Relaxed surfaces of BiP (C2/m)

Miller indices refer to the conventional cell with roughly a = 11.8 Å, b = 3.2 Å, c = 6.5 Å, beta = 109.1°. A slab's termination, or an adsorbate's site, needn't be the most stable one. Unless it was free, the lattice is the bulk crystal's, which may come from another functional.

A (20-1) slab (6 Bi and 6 P atoms), relaxed in PBEsol with the first 4 atoms held:
12
Lattice="3.2315 0 0 1.6158 7.1214 0 0 0 26.8279" pbc="T T F"
Bi 1.616 0.331 12.096
P 1.616 4.242 12.952
P 3.232 5.435 13.876
Bi 1.616 2.223 14.732
Bi 3.232 2.99 7.415
P 3.232 6.884 8.034
P 3.232 0.886 9.046
Bi 3.232 4.866 9.822
Bi 1.616 4.81 17.006
P 3.232 1.669 17.782
P 1.616 2.792 18.794
Bi 1.616 6.686 19.413
